Relaxed structures: amorphous SiO2/HfO2 with an oxide layer of 75% Cs and 25% Na

Each slab has the added oxide between SiO2 below and HfO2 above. Learned potentials melted, quenched and relaxed it. DFT then relaxed only its middle, for up to 12 steps.

A slab (Cs6Hf24Na2O100Si24), relaxed in r2SCAN:
156
Lattice="10.5 0 0 0 10.5 0 0 0 30" pbc="T T F"
O 6.931 1.698 5.181
O 6.355 4.455 5.41
O 7.755 9.486 5.405
O 8.863 3.273 5.53
O 6.727 7.056 5.68
Si 7.271 3.165 5.825
O 9.401 7.14 5.768
Si 6.895 0.259 5.982
O 0.881 2.665 6.018
O 5.298 10.439 5.984
O 4.234 6.1 6.095
Si 8.002 7.991 6.066
Si 5.842 5.8 6.226
O 1.516 6.285 6.233
O 3.029 1.208 6.602
O 3.01 3.944 6.625
Si 10.006 3.238 6.667
Si 2.876 5.554 6.818
Si 10.464 6.344 6.774
Si 2.219 2.569 6.937
O 10.113 4.796 7.113
Si 4.367 0.51 7.188
O 7.133 3.147 7.437
O 7.339 0.576 7.541
O 8.03 8.326 7.651
O 6.109 5.636 7.813
O 9.803 2.257 7.985
O 5.075 1.674 8.09
O 10.271 7.116 8.198
O 4.183 9.731 8.15
Si 6.678 1.872 8.308
O 2.779 5.827 8.418
Cs 0.911 10.04 8.44
O 1.797 2.549 8.516
Si 8.895 7.682 8.856
Si 0.369 2.929 9.227
Si 6.304 6.331 9.247
O 5.364 7.649 9.309
O 7.892 6.592 9.487
Si 4.341 8.883 9.522
O 0.776 4.455 9.588
O 6.884 1.951 9.879
Si 2.148 5.322 9.874
O 2.835 8.45 9.88
O 9.429 8.69 9.97
O 5.883 5.197 10.263
O 10.419 2.266 10.581
O 1.512 6.507 10.746
O 4.835 9.86 10.682
O 3.357 4.633 10.751
O 7.24 9.085 11.126
Si 2.186 7.878 11.293
O 9.151 0.31 11.398
Si 4.874 4.736 11.427
Si 8.813 9.248 11.395
Si 6.609 2.151 11.493
O 5.435 3.237 11.795
O 1.134 8.93 11.85
Si 9.489 1.802 11.86
Si 5.942 9.696 11.863
O 8.085 2.646 11.971
O 6.223 0.762 12.249
O 3.357 7.577 12.296
O 5.048 5.781 12.632
O 9.296 8.528 12.722
O 5.547 8.614 12.973
O 10.289 1.969 13.211
Si 4.587 7.273 13.327
Si 0.349 8.688 13.356
O 0.809 7.432 14.138
O 0.526 10.134 14.058
Si 10.278 0.987 14.612
Cs 2.074 4.875 14.579
Cs 8.612 4.392 14.727
O 4.36 7.13 14.84
O 8.798 0.659 15.139
O 0.471 1.78 15.792
Cs 5.566 1.88 16.771
Cs 2.726 8.986 16.795
Cs 6.539 8.005 16.854
O 10.023 5.304 17.003
Hf 9.33 1.153 17.221
O 8.463 2.956 17.202
O 2.858 4.764 17.225
Na 10.052 7.904 17.501
O 6.405 4.995 17.572
O 0.251 10.247 17.843
O 7.834 10.446 17.772
Hf 1.13 5.073 18.206
Hf 8.388 4.7 18.285
Hf 4.541 5.043 18.424
O 1.347 6.985 18.519
O 8.7 6.697 18.944
O 4.375 7.007 18.888
O 2.054 1.556 19.159
O 4.295 3.196 19.201
O 6.128 1.411 19.385
O 9.386 1.415 19.374
O 10.229 4.094 19.422
Hf 0.705 0.161 19.715
Hf 7.544 0.079 19.759
O 2.379 4.911 19.943
O 6.383 8.955 19.934
O 7.751 3.862 20.018
O 2.033 9.184 20.061
O 9.389 9.434 20.249
O 5.51 5.075 20.27
Hf 2.298 7.204 20.314
Hf 2.59 2.877 20.474
Hf 5.888 2.949 20.605
Hf 5.727 7.087 20.555
Hf 9.255 7.523 20.652
Hf 9.348 2.836 20.811
Na 4.102 10.02 21.184
O 0.693 1.975 21.28
O 0.57 6.967 21.282
O 7.65 1.72 21.359
O 4.144 2.021 21.393
O 7.562 6.943 21.415
O 4.013 7.426 21.412
O 2.353 0.279 23.012
O 5.856 0.28 23.012
O 9.351 0.273 23.009
O 2.347 5.528 23.01
O 5.854 5.53 23.007
O 9.356 5.523 23.008
O 2.354 2.804 23.201
O 5.853 2.806 23.198
O 9.353 2.799 23.204
O 2.353 8.054 23.202
O 5.853 8.056 23.199
O 9.355 8.05 23.201
Hf 0.603 1.685 23.493
Hf 4.103 1.689 23.493
Hf 7.602 1.686 23.494
Hf 0.603 6.934 23.494
Hf 4.101 6.94 23.491
Hf 7.602 6.937 23.489
Hf 2.353 4.272 24.592
Hf 5.853 4.273 24.589
Hf 9.353 4.271 24.593
Hf 2.353 9.521 24.594
Hf 5.854 9.522 24.593
Hf 9.353 9.52 24.593
O 0.601 0.311 24.964
O 4.103 0.314 24.964
O 7.603 0.313 24.968
O 0.604 3.12 25.019
O 4.104 3.123 25.019
O 7.6 3.123 25.019
O 0.6 5.561 24.969
O 4.101 5.564 24.96
O 7.602 5.564 24.96
O 0.604 8.37 25.02
O 4.104 8.372 25.02
O 7.602 8.371 25.016

A slab (Cs6Hf24Na2O100Si24), relaxed in r2SCAN:
156
Lattice="10.5 0 0 0 10.5 0 0 0 30" pbc="T T F"
O 0.493 5.216 5.128
O 2.573 7.153 5.316
O 10.473 7.84 5.571
O 10.097 2.412 5.731
Si 1.056 6.641 5.753
O 5.292 7.533 5.835
O 3.752 9.564 5.868
O 7.954 8.522 5.981
Si 0.107 3.94 6.12
O 7.368 5.939 6.195
Si 3.743 7.962 6.168
O 5.491 1.182 6.334
Si 6.806 7.455 6.451
Si 9.496 8.738 6.523
O 10.063 10.273 6.458
O 2.925 1.389 6.606
Si 4.159 0.345 6.76
Si 9.605 1.288 6.839
O 1.523 3.655 6.824
O 8.011 1.134 6.868
O 6.892 3.44 6.988
O 9.396 4.462 7.057
Si 7.82 4.749 7.221
Si 6.64 1.864 7.265
O 1.114 6.364 7.345
Si 2.595 2.684 7.497
O 3.295 7.754 7.732
O 3.906 3.559 7.816
O 6.683 7.696 8.063
O 9.544 8.254 8.084
O 10.08 1.79 8.333
O 5.128 5.672 8.284
O 4.412 10.347 8.296
Si 2.109 6.927 8.477
O 7.615 5.301 8.739
O 6.284 1.548 8.831
O 2.072 2.208 8.933
Si 4.027 4.717 8.937
Si 6.416 6.373 8.947
O 2.709 5.636 9.234
Si 5.363 0.384 9.518
O 1.276 7.884 9.451
Si 10.144 7.981 9.537
Si 0.594 2.072 9.569
O 6.183 9.571 9.97
O 0.08 3.467 10.249
O 9.576 6.664 10.274
O 4.479 4.16 10.381
O 6.267 6.966 10.45
O 9.835 9.247 10.474
O 0.7 1.008 10.796
O 4.633 0.992 10.81
Na 7.466 3.797 10.927
Si 6.326 8.465 11.128
O 2.246 3.602 11.721
Si 0.666 3.79 11.747
O 6.922 1.939 11.942
Si 3.8 4.119 11.924
Si 9.464 6.242 11.886
O 7.692 8.816 11.899
Si 9.255 9.098 11.98
Cs 2.452 7.831 12.117
Si 5.413 1.589 12.172
O 0.294 5.296 12.19
O 8.163 5.486 12.279
O 5.203 8.571 12.276
Si 0.427 1.037 12.413
O 9.848 7.706 12.637
O 0.018 2.612 12.721
O 4.548 2.886 12.666
O 3.871 5.47 12.706
O 9.713 10.456 12.748
O 5.158 0.486 13.362
O 1.635 0.609 13.364
Si 5.274 9.399 13.738
Cs 6.238 5.915 14.442
O 3.812 9.079 14.43
O 6.457 8.936 14.648
Cs 8.036 2.553 14.738
Hf 2.641 0.048 15.027
Cs 1.7 5.553 14.986
Cs 8.933 9.373 15.868
O 3.702 1.297 16.041
O 1.47 9.691 16.254
O 8.693 4.548 16.629
O 10.385 7.093 16.964
O 3.287 4.351 17.071
O 2.672 7.216 17.242
Cs 5.21 8.581 17.328
Hf 3.609 2.517 17.619
Hf 9.754 5.456 17.876
Hf 1.157 8.434 17.906
Hf 2.737 5.675 18.499
O 2.009 2.053 18.558
O 0.804 4.386 18.613
O 9.963 9.305 18.596
O 5.076 2.647 18.906
O 4.504 6.383 19.093
O 1.228 6.882 19.401
O 1.801 9.802 19.515
O 8.912 5.926 19.668
O 4.9 10.171 19.747
O 8.284 0.073 20.18
Hf 1.48 3.015 20.219
O 3.085 4.301 20.197
Hf 10.256 10.123 20.36
Hf 4.656 3.107 20.793
Hf 10.376 6.513 20.812
Hf 3.236 10.122 20.81
Hf 4.838 6.841 20.937
Hf 6.553 10.243 20.862
O 3.11 1.755 21.02
O 0.418 1.448 21.093
Na 8.315 3.659 21.191
O 3.408 8.182 21.167
O 6.197 8.282 21.337
O 6.003 1.57 21.416
O 0.549 4.735 21.357
O 5.648 4.883 21.352
O 0.179 8.455 21.384
O 4.469 3.156 23.002
O 9.721 3.151 22.992
O 9.718 6.65 22.993
O 4.469 6.652 23.003
O 9.72 10.15 22.996
O 4.469 10.152 23
O 1.75 3.148 23.196
O 7 3.149 23.187
O 6.996 6.647 23.194
O 1.75 6.651 23.198
O 1.749 10.149 23.2
O 6.999 10.149 23.186
Hf 0.637 1.399 23.481
Hf 5.884 1.398 23.477
Hf 0.637 4.899 23.478
Hf 5.882 4.896 23.485
Hf 0.636 8.398 23.481
Hf 5.884 8.399 23.48
Hf 3.222 3.149 24.589
Hf 8.472 3.146 24.577
Hf 3.222 6.649 24.59
Hf 8.473 6.645 24.579
Hf 3.223 10.149 24.588
Hf 8.47 10.147 24.578
O 9.768 4.896 24.949
O 2.077 1.399 25.013
O 4.519 1.402 24.954
O 7.326 1.396 25.001
O 9.768 1.401 24.952
O 2.076 4.899 25.009
O 4.519 4.9 24.964
O 7.327 4.895 25.007
O 2.078 8.399 25.012
O 4.521 8.401 24.958
O 7.328 8.4 25.002
O 9.769 8.395 24.952

A slab (Cs6Hf24Na2O100Si24), relaxed in r2SCAN:
156
Lattice="10.5 0 0 0 10.5 0 0 0 30" pbc="T T F"
O 1.396 0.926 5.291
O 4.021 1.155 5.333
O 2.792 8.955 5.338
O 6.609 2.054 5.486
O 0.823 3.657 5.596
O 9.337 1.757 5.738
Si 2.76 0.124 5.751
O 4.261 6.503 5.788
O 4.731 3.863 5.861
Si 0.438 2.083 5.981
Si 5.057 2.26 6.019
O 1.676 6.366 6.185
Si 2.963 7.455 6.168
O 9.622 5.495 6.397
Si 7.914 2.068 6.491
Si 0.707 5.04 6.535
Si 5.08 5.308 6.586
O 6.716 5.609 6.599
O 8.079 3.522 7.195
Si 8.201 5.135 7.168
O 7.59 8.111 7.34
O 2.84 0.066 7.37
O 0.707 1.94 7.563
O 5.08 1.998 7.632
O 3.342 8.028 7.646
O 7.493 1.018 7.682
O 5.368 9.921 7.945
O 1.086 4.467 8.047
O 4.499 5.243 8.115
Si 3.788 9.513 8.139
Si 6.01 0.874 8.361
Si 8.238 7.415 8.515
O 8.447 5.785 8.625
Si 0.792 3.009 8.766
O 9.769 2.863 9.444
O 9.257 8.184 9.493
Si 5.102 5.5 9.641
O 3.583 9.64 9.738
O 5.966 1.276 9.91
O 6.216 6.744 9.892
O 1.777 2.533 9.953
O 5.82 4.081 10.092
O 8.999 0.341 10.351
Si 9.16 1.942 10.644
O 3.901 5.944 10.61
Si 8.95 9.242 10.697
Si 6.142 2.641 10.771
O 1.266 6.047 11.048
O 7.459 8.834 11.139
O 1.412 0.184 11.205
O 7.75 2.594 11.168
Si 3.818 9.318 11.284
Si 1.384 1.798 11.357
Si 6.417 7.559 11.39
Si 2.677 6.362 11.608
O 5.012 8.34 11.638
O 2.445 8.398 11.691
O 10.334 2.135 11.796
O 10.12 8.88 11.774
Cs 9.393 5.296 11.926
O 5.149 2.454 12.03
Si 1.116 9.379 12.141
O 3.962 0.118 12.224
O 2.469 2.286 12.44
O 6.884 6.637 12.55
Si 3.951 1.64 12.814
O 3.202 6.174 13.116
O 1.232 9.692 13.677
Cs 6.271 4.214 14.181
O 4.113 1.834 14.359
O 1.022 5.501 14.494
Si 2.439 6.2 14.629
Na 1.96 3.454 14.72
O 2.429 7.783 15.024
Cs 5.385 8.34 15.33
Si 1.606 9.194 15.253
O 3.518 5.452 15.605
Cs 9.155 6.94 15.558
O 2.689 10.254 15.785
O 0.266 9.063 16.063
Hf 3.774 1.329 16.379
O 6.412 5.577 16.636
O 5.461 0.353 16.661
O 2.209 2.615 16.72
O 5.137 2.963 16.807
Cs 9.593 1.129 16.865
Hf 4.704 4.927 17.196
Na 8.263 4.903 17.957
Hf 6.06 1.516 18.23
O 7.419 0.067 18.541
O 7.487 2.889 18.544
O 4.506 6.434 18.636
O 3.845 1.394 18.663
Hf 2.069 2.985 18.656
O 0.688 4.443 18.659
O 3.783 4.088 18.948
O 0.743 1.542 19.083
Cs 0.966 8.603 19.057
O 3.835 9.305 19.281
O 7.277 8.019 19.366
Hf 5.32 8.001 19.532
O 7.455 5.156 19.93
O 6.017 1.389 20.313
O 9.726 6.527 20.313
Hf 4.028 0.316 20.487
Hf 7.45 3.243 20.495
Hf 0.514 5.089 20.54
Hf 4.168 5.301 20.544
Hf 7.592 10.262 20.492
O 2.302 5.992 20.677
O 8.929 1.248 20.777
Hf 7.857 6.825 20.875
O 2.102 0.264 20.979
Hf 0.473 1.505 21.012
O 1.747 3.249 20.971
O 5.514 6.773 21.052
O 5.665 9.442 21.106
O 9.375 3.761 21.165
O 5.572 3.869 21.19
O 8.891 8.893 21.212
O 0.399 5.215 22.769
O 3.902 5.212 22.77
O 7.396 5.214 22.77
O 0.394 10.463 22.769
O 3.904 10.463 22.771
O 7.394 10.464 22.772
O 0.399 2.683 22.958
O 3.9 2.682 22.96
O 7.403 2.684 22.962
O 0.394 7.935 22.972
O 3.898 7.934 22.969
O 7.392 7.933 22.971
Hf 2.15 3.797 23.247
Hf 5.651 3.8 23.247
Hf 9.15 3.798 23.248
Hf 2.146 9.046 23.253
Hf 9.143 9.047 23.256
Hf 5.646 9.05 23.258
Hf 0.396 1.211 24.352
Hf 3.898 1.211 24.354
Hf 7.398 1.212 24.356
Hf 0.395 6.457 24.358
Hf 3.897 6.458 24.358
Hf 7.393 6.458 24.36
O 2.146 5.158 24.725
O 5.647 5.16 24.729
O 9.147 5.16 24.727
O 2.146 10.412 24.725
O 5.647 10.415 24.735
O 9.144 10.412 24.728
O 2.147 2.353 24.772
O 5.649 2.358 24.773
O 9.151 2.356 24.778
O 2.146 7.601 24.781
O 5.643 7.605 24.787
O 9.142 7.602 24.783

A slab (Cs6Hf24Na2O100Si24), relaxed in r2SCAN:
156
Lattice="10.5 0 0 0 10.5 0 0 0 30" pbc="T T F"
O 1.267 0.123 5.307
O 0.49 7.967 5.412
O 6.557 0.323 5.502
O 2.345 2.781 5.479
O 9.202 10.196 5.548
O 3.813 0.568 5.619
O 9.549 5.747 5.8
Si 2.338 1.19 5.937
O 5.148 8.707 5.908
Si 0.176 9.542 5.879
O 1.743 5.409 5.964
O 7.135 4.186 6.125
O 4.388 4.452 6.192
Si 0.481 6.482 6.197
O 7.004 6.656 6.221
Si 5.132 10.328 6.164
Si 2.765 4.144 6.334
Si 7.849 10.387 6.432
Si 8.097 5.47 6.501
Si 6.256 7.944 6.839
Si 5.749 4.013 7.016
O 7.51 8.94 7.103
O 1.971 1.234 7.52
O 0.181 9.492 7.494
O 5.652 2.505 7.57
O 7.8 0.941 7.694
O 5.297 0.058 7.79
O 0.517 6.892 7.771
O 2.685 3.723 7.905
O 8.501 5.274 8.076
O 5.387 7.601 8.17
Si 6.307 1.23 8.341
O 5.978 4.854 8.406
Si 2.272 2.344 8.65
Si 0.326 8.301 8.562
Si 7.346 5.2 9.227
Na 2.747 6.115 9.545
O 9.516 8.31 9.508
O 1.647 8.557 9.474
O 0.98 2.722 9.557
O 3.334 1.677 9.695
Si 5.797 7.533 9.719
O 7.175 6.694 9.836
O 6.431 1.407 9.879
O 6.062 8.972 10.381
O 7.658 4.283 10.52
Cs 9.059 1.226 10.648
O 4.698 6.756 10.662
O 2.491 4.525 10.9
Si 1.433 3.409 11.021
Si 9.505 8.088 11.123
Si 1.739 8.885 11.085
Si 3.17 1.222 11.248
O 9.838 6.528 11.35
O 2.706 10.142 11.362
O 0.205 9.106 11.627
O 0.002 3.876 11.66
O 2.194 7.475 11.678
O 1.916 2.065 11.877
O 8.183 8.546 11.892
Si 6.626 9.03 11.902
Si 7.268 4.288 12.117
O 4.451 1.486 12.169
Si 4.979 6.521 12.284
O 6.634 0.022 12.445
O 6.029 5.29 12.443
Si 10.099 5.277 12.354
O 6.844 2.773 12.508
Si 5.923 1.445 12.845
O 5.742 7.925 12.752
O 8.598 4.86 12.942
O 3.682 6.232 13.212
Si 2.119 6.884 13.228
O 0.833 5.769 13.317
O 1.912 8.036 14.245
O 5.826 1.362 14.437
Cs 1.246 0.595 14.549
O 8.943 0.695 14.732
Hf 7.353 0.824 15.674
Cs 9.496 7.985 15.715
Cs 4.338 8.179 15.919
Cs 5.082 4.304 15.972
Cs 9.936 3.982 16.202
O 7.104 9.611 16.651
O 7.479 2.437 16.79
O 2.766 6.078 16.868
O 8.029 6.004 17.013
O 1.305 0.844 18.041
O 3.81 3.417 18.431
O 0.674 7.761 18.51
O 5.745 0.803 18.552
Hf 2.176 6.208 18.604
O 5.916 7.64 18.562
Hf 7.006 9.581 18.636
O 1.206 4.292 18.717
O 6.407 4.309 18.748
Hf 7.336 2.357 18.763
Hf 7.396 6.156 18.76
O 8.265 0.535 18.96
Hf 1.726 9.599 18.966
O 3.203 8.199 19.067
Hf 2.277 2.383 19.159
O 9.041 3.133 19.334
O 8.383 8.203 19.282
O 3.051 0.359 19.745
O 3.68 5.827 19.934
O 9.004 5.825 19.966
Hf 4.849 4.162 20.095
Na 9.917 0.976 20.212
Hf 10.345 4.274 20.232
Hf 4.794 7.569 20.218
Hf 10.041 7.608 20.23
Hf 4.833 0.901 20.329
O 6.232 2.47 20.645
O 0.67 9.411 20.61
O 5.816 9.488 20.576
O 0.944 2.578 20.707
O 3.648 2.579 20.714
O 6.094 6.035 20.718
O 0.917 6.096 20.703
O 4.923 4.257 22.349
O 4.925 0.763 22.363
O 10.179 0.757 22.358
O 10.171 4.261 22.362
O 4.926 7.752 22.357
O 10.172 7.751 22.364
O 2.203 0.755 22.557
O 7.452 0.759 22.552
O 2.197 4.257 22.55
O 7.45 4.259 22.561
O 2.2 7.755 22.552
O 7.451 7.76 22.565
Hf 1.087 2.506 22.841
Hf 6.336 2.51 22.842
Hf 1.082 6.006 22.846
Hf 6.338 6.008 22.842
Hf 1.088 9.505 22.843
Hf 6.339 9.509 22.847
Hf 3.671 0.756 23.946
Hf 8.923 0.759 23.941
Hf 3.673 4.256 23.933
Hf 8.921 4.258 23.949
Hf 3.671 7.753 23.939
Hf 8.923 7.758 23.951
O 4.965 2.513 24.314
O 10.216 2.51 24.314
O 4.964 6.003 24.31
O 10.215 6.009 24.324
O 4.965 9.506 24.315
O 10.216 9.508 24.314
O 2.525 2.508 24.367
O 7.774 2.507 24.371
O 2.524 6.006 24.366
O 7.773 6.009 24.376
O 2.525 9.504 24.37
O 7.776 9.515 24.375

A slab (Cs6Hf24Na2O100Si24), relaxed in r2SCAN:
156
Lattice="10.5 0 0 0 10.5 0 0 0 30" pbc="T T F"
O 7.506 3.908 5.138
O 5.923 6.235 5.328
O 10.264 2.8 5.416
Si 8.931 3.667 5.924
Si 6.281 4.722 5.899
O 1.143 0.468 6.046
O 4.933 3.802 5.971
O 3.517 6.931 5.957
O 5.306 8.948 5.97
O 2.437 2.69 6.052
O 9.44 5.187 6.234
Si 5.055 7.336 6.193
O 4.754 1.205 6.263
Si 0.943 2.064 6.331
O 1.452 8.335 6.452
Si 3.985 2.627 6.6
O 1.377 5.684 6.777
Si 4.836 10.209 6.928
Si 2.263 7.018 6.96
Si 1.723 9.815 7.031
O 8.547 2.899 7.307
O 6.855 5.044 7.389
O 3.308 9.922 7.356
Si 10.419 5.594 7.455
O 5.298 7.05 7.781
O 0.447 2.175 7.901
O 3.798 2.827 8.205
O 10.167 6.987 8.232
O 5.816 10.239 8.234
Si 6.586 6.3 8.373
O 7.691 7.498 8.438
Si 9.658 3 8.486
O 2.628 7.058 8.54
O 1.031 9.946 8.452
O 10.247 4.505 8.638
Si 6.49 0.672 9.333
Si 9.029 7.251 9.339
O 6.009 2.216 9.381
O 8.056 0.441 9.479
Si 4.48 2.84 9.657
Si 0.387 9.46 9.862
O 9.318 2.557 9.964
O 6.233 6.061 9.96
O 9.472 8.665 9.954
Si 2.686 7.539 10.082
O 4.286 4.279 10.265
O 8.844 5.991 10.302
O 3.938 8.601 10.263
Si 9.084 1.097 10.592
O 1.446 8.47 10.559
O 10.486 0.302 10.689
O 5.822 0.052 10.751
O 3.909 1.771 10.779
O 2.796 6.275 11.032
Si 4.928 9.207 11.336
Si 6.196 6.498 11.54
Si 3.653 4.996 11.638
Si 4.935 1.142 11.845
O 5.983 8.127 11.776
O 7.947 3.853 11.94
Si 8.747 5.338 11.856
O 8.368 1.248 12.01
O 4.981 5.756 12.263
O 7.528 6.306 12.402
O 5.979 2.098 12.54
O 10.127 5.422 12.534
O 4.347 10.247 12.493
O 2.992 4.037 12.653
Si 7.609 2.507 12.78
Cs 0.579 3.549 14.115
Cs 0.078 7.826 14.249
O 8.012 2.477 14.3
Cs 6.574 8.718 15.078
Cs 4.85 4.627 15.242
O 2.296 7.517 15.832
O 5.554 1.899 15.893
O 9.565 5.877 15.954
Hf 7.387 1.922 16.249
Cs 3.014 0.982 16.455
O 7.959 0.128 16.766
O 7.081 6.382 16.906
Si 8.742 6.538 17.125
O 8.867 8.174 17.249
O 4.779 8.345 17.39
O 7.923 3.209 17.6
Hf 2.889 7.556 17.577
Cs 0.982 4.351 17.657
O 3.946 5.785 17.953
Hf 5.79 6.674 18.372
O 3.138 2.879 18.54
Hf 8.184 9.582 18.524
O 9.134 5.856 18.634
O 2.676 9.542 18.703
O 6.286 0.26 18.904
O 9.858 0.198 18.989
O 1.436 7.142 18.978
O 6.256 4.857 19.116
O 6.664 8.272 19.238
Hf 4.743 9.415 19.276
Hf 4.389 4.019 19.433
Hf 8.228 4.054 19.408
O 10.029 3.106 19.728
Hf 0.797 9.269 19.752
O 4.253 7.591 19.922
O 9.423 8.341 19.884
Na 2.864 1.537 20.582
O 7.793 2.526 20.631
O 4.962 2.584 20.582
Hf 9.96 6.539 20.609
Hf 6.296 1.206 20.739
Hf 9.643 1.416 20.662
Hf 2.605 6.678 20.768
O 3.93 5.153 20.988
O 8.05 0.006 21.105
O 0.907 0.288 21.063
O 1.04 5.362 21.067
O 8.332 5.425 21.063
O 4.666 10.341 21.061
Na 7.183 7.925 21.305
O 1.121 8.052 21.278
O 2.776 1.294 22.809
O 6.276 1.298 22.809
O 9.777 1.293 22.81
O 2.775 6.541 22.793
O 6.272 6.545 22.793
O 9.778 6.542 22.796
O 2.776 4.012 22.994
O 6.277 4.016 22.996
O 9.78 4.012 22.992
O 2.775 9.266 23
O 6.277 9.27 23.004
O 9.775 9.266 23
Hf 1.028 5.128 23.275
Hf 4.526 5.128 23.275
Hf 8.029 5.128 23.273
Hf 1.026 10.38 23.292
Hf 4.526 10.38 23.291
Hf 8.027 10.382 23.294
Hf 2.776 2.543 24.392
Hf 6.278 2.546 24.391
Hf 9.778 2.546 24.391
Hf 2.775 7.787 24.382
Hf 6.275 7.788 24.382
Hf 9.775 7.79 24.384
O 8.024 6.493 24.746
O 1.029 1.247 24.768
O 4.527 1.246 24.767
O 8.027 1.248 24.768
O 1.026 3.69 24.81
O 4.525 3.689 24.807
O 8.029 3.691 24.806
O 1.029 6.492 24.752
O 4.524 6.491 24.75
O 1.024 8.934 24.814
O 4.524 8.932 24.812
O 8.027 8.934 24.815

A slab (Cs6Hf24Na2O100Si24), relaxed in r2SCAN:
156
Lattice="10.5 0 0 0 10.5 0 0 0 30" pbc="T T F"
O 0.204 5.249 5.297
O 2.096 7.242 5.431
O 9.776 2.42 5.552
O 7.37 8.236 5.636
O 7.091 1.838 5.698
O 10 7.893 5.653
O 4.869 7.239 5.766
O 8.949 10.359 5.761
Si 0.604 6.722 5.918
Si 10.411 3.842 6.134
Si 8.625 1.405 6.184
Si 8.78 8.806 6.234
O 4.255 3.054 6.302
Si 3.409 7.758 6.275
O 3.461 9.398 6.3
Si 6.324 7.329 6.488
Si 5.748 2.313 6.585
O 1.421 3.504 6.717
O 7.015 5.874 6.677
O 9.135 4.276 7.047
O 5.224 0.851 7.106
Si 2.862 2.906 7.224
Si 3.783 0.12 7.331
O 2.651 1.291 7.293
O 6.499 3.457 7.457
Si 7.624 4.631 7.501
O 0.657 6.54 7.535
O 8.755 1.414 7.827
O 3.221 7.095 7.753
O 8.639 8.682 7.883
O 6.136 8.044 7.952
Si 1.826 6.92 8.577
O 3.176 3.6 8.682
Si 7.291 8.768 8.842
O 3.758 9.966 8.792
O 7.843 4.937 9.065
O 7.026 10.352 9.09
Si 8.135 1.004 9.279
O 1.599 8.387 9.26
O 2.018 5.744 9.634
O 7.421 2.331 9.855
Si 2.766 9.339 9.921
Si 2.88 4.442 10.05
Si 7.859 3.847 10.245
O 7.438 8.027 10.274
O 9.104 0.31 10.377
O 2.083 0.059 10.736
O 3.675 8.395 10.84
O 9.289 3.776 10.961
O 4.153 4.882 10.98
O 1.993 3.573 11.053
O 6.782 4.445 11.253
O 0.208 1.89 11.525
Si 1.275 0.753 11.945
Si 7.252 8.113 11.898
Si 9.191 0.166 12.011
Si 9.579 3.017 12.402
Si 4.09 8.266 12.419
O 5.748 8.45 12.363
O 8.176 9.396 12.41
O 0.179 10.156 12.545
Si 1.892 3.26 12.642
Si 4.205 5.17 12.601
O 7.644 6.65 12.553
Si 7.185 5.049 12.691
O 8.701 1.564 12.783
O 3.766 6.702 12.848
O 2.267 1.663 12.907
O 0.406 3.658 13.218
O 8.351 4.084 13.291
O 3.099 4.168 13.318
O 5.663 4.977 13.346
O 3.386 9.274 13.373
Cs 0.67 7.346 13.908
Cs 5.808 0.739 14.02
Cs 2.895 1.173 16.033
Cs 8.634 2.687 16.114
Cs 3.933 7.851 16.083
Na 1.537 4.742 16.167
Cs 8.579 9.421 16.282
O 0.441 6.618 16.566
O 5.762 10.034 16.576
O 0.765 2.814 16.651
Na 8.714 5.956 17.085
O 7.495 7.546 18.151
O 1.953 4.82 18.338
O 7.126 1.483 18.368
O 7.211 4.685 18.403
O 2.044 8.444 18.373
O 1.896 1.09 18.531
O 9.861 1.089 18.484
O 4.587 1.464 18.478
O 9.906 4.706 18.474
O 4.706 4.779 18.521
Hf 5.796 10.25 18.508
Hf 0.721 2.989 18.618
Hf 0.746 6.57 18.606
O 4.901 8.202 18.631
O 9.993 8.375 18.555
Hf 5.945 3.067 19.006
Hf 6.031 6.422 18.996
Hf 0.739 9.986 19.075
O 7.433 9.869 19.718
Hf 8.519 1.217 19.976
Hf 8.62 4.689 20.042
Hf 3.231 4.805 19.98
Hf 8.542 8.142 19.955
Hf 3.362 8.283 20.021
Hf 3.254 1.276 20.066
O 2.158 3.041 20.132
O 2.171 6.582 20.125
O 9.888 2.943 20.393
O 7.37 3.004 20.384
O 7.366 6.428 20.449
O 9.92 6.477 20.352
O 4.644 10.102 20.368
O 4.639 3.021 20.528
O 4.639 6.486 20.523
O 2.127 9.972 20.484
O 9.828 10.007 20.548
O 3.485 1.246 22.154
O 8.736 1.247 22.153
O 3.485 4.747 22.156
O 8.736 4.745 22.15
O 3.485 8.245 22.152
O 8.735 8.252 22.152
O 0.764 1.25 22.347
O 0.764 4.749 22.349
O 6.012 4.743 22.349
O 0.763 8.252 22.345
O 6.014 1.244 22.353
O 6.013 8.247 22.351
Hf 4.898 2.993 22.639
Hf 10.15 2.999 22.636
Hf 4.899 6.495 22.638
Hf 10.149 6.501 22.633
Hf 4.899 9.996 22.639
Hf 10.146 10.001 22.634
Hf 2.233 1.247 23.739
Hf 7.486 1.245 23.741
Hf 2.235 4.748 23.74
Hf 7.486 4.745 23.736
Hf 2.233 8.249 23.736
Hf 7.485 8.248 23.739
O 3.53 2.996 24.112
O 8.781 2.999 24.109
O 3.531 6.5 24.112
O 8.782 6.5 24.106
O 3.524 9.996 24.106
O 8.777 10.001 24.108
O 1.088 3 24.165
O 6.339 2.996 24.166
O 1.089 6.501 24.16
O 6.341 6.495 24.161
O 1.082 10 24.163
O 6.334 9.996 24.171
